Relaxed crystal structures

BaSrFe4O8 (P312), relaxed in r2SCAN+U:
{"group": "P312", "cell": {"a": 5.365, "c": 8.852}, "sites": [["Ba", "1a", 0, 0, 0], ["Sr", "1b", 0, 0, 0.5], ["Fe", "2h", "1/3", "2/3", 0.2083], ["Fe", "2i", "2/3", "1/3", 0.2958], ["O", "1c", "1/3", "2/3", 0], ["O", "1f", "2/3", "1/3", 0.5], ["O", "6l", 0.3194, -0.0026, 0.2564]]}

RaBaFe4O8 (P-4), relaxed in r2SCAN+U:
{"group": "P-4", "cell": {"a": 5.648, "c": 7.762}, "sites": [["Ba", "1c", 0.5, 0.5, 0], ["Ra", "1b", 0, 0, 0.5], ["Fe", "1a", 0, 0, 0], ["Fe", "1d", 0.5, 0.5, 0.5], ["Fe", "2g", 0, 0.5, 0.2461], ["O", "4h", 0.1326, 0.2464, 0.1284], ["O", "4h", 0.6253, 0.7445, 0.6341]]}

KLaFe4O8 (P-31m), relaxed in r2SCAN+U:
{"group": "P-31m", "cell": {"a": 5.46, "c": 7.932}, "sites": [["K", "1a", 0, 0, 0], ["La", "1b", 0, 0, 0.5], ["Fe", "4h", "1/3", "2/3", 0.2286], ["O", "2c", "1/3", "2/3", 0], ["O", "6k", 0.3474, 0, 0.3068]]}

RaBaFe4O8 (P312), relaxed in r2SCAN+U:
{"group": "P312", "cell": {"a": 5.423, "c": 9.124}, "sites": [["Ba", "1a", 0, 0, 0], ["Ra", "1b", 0, 0, 0.5], ["Fe", "2h", "1/3", "2/3", 0.2009], ["Fe", "2i", "2/3", "1/3", 0.2971], ["O", "1c", "1/3", "2/3", 0], ["O", "1f", "2/3", "1/3", 0.5], ["O", "6l", 0.3328, 0.0012, 0.2471]]}

LiFe4AlO8 (C2/m), relaxed in r2SCAN+U:
{"group": "C2/m", "cell": {"a": 10.023, "b": 5.847, "c": 5.865, "beta": 125.14}, "sites": [["Li", "2a", 0, 0, 0], ["Fe", "4e", 0.25, 0.25, 0], ["Fe", "4i", 0.3778, 0, 0.6161], ["Al", "2c", 0, 0, 0.5], ["O", "4i", 0.238, 0, 0.7449], ["O", "4i", 0.2484, 0, 0.2287], ["O", "8j", 0.0073, 0.2317, 0.7385]]}

BaPbFe4O8 (P312), relaxed in r2SCAN+U:
{"group": "P312", "cell": {"a": 5.373, "c": 8.863}, "sites": [["Ba", "1a", 0, 0, 0], ["Pb", "1b", 0, 0, 0.5], ["Fe", "2h", "1/3", "2/3", 0.2082], ["Fe", "2i", "2/3", "1/3", 0.2964], ["O", "1c", "1/3", "2/3", 0], ["O", "1f", "2/3", "1/3", 0.5], ["O", "6l", 0.3207, -0.0016, 0.2545]]}

RbKFe4O8 (P312), relaxed in r2SCAN+U:
{"group": "P312", "cell": {"a": 5.497, "c": 9.029}, "sites": [["K", "1a", 0, 0, 0], ["Rb", "1b", 0, 0, 0.5], ["Fe", "2h", "1/3", "2/3", 0.1984], ["Fe", "2i", "2/3", "1/3", 0.3003], ["O", "1c", "1/3", "2/3", 0], ["O", "1f", "2/3", "1/3", 0.5], ["O", "6l", 0.3606, 0.0008, 0.2478]]}

RaBaFe4O8 (P-31m), relaxed in r2SCAN+U:
{"group": "P-31m", "cell": {"a": 5.522, "c": 8.5}, "sites": [["Ra", "1a", 0, 0, 0], ["Ba", "1b", 0, 0, 0.5], ["Fe", "4h", "1/3", "2/3", 0.2177], ["O", "2c", "1/3", "2/3", 0], ["O", "6k", 0.3502, 0, 0.2796]]}
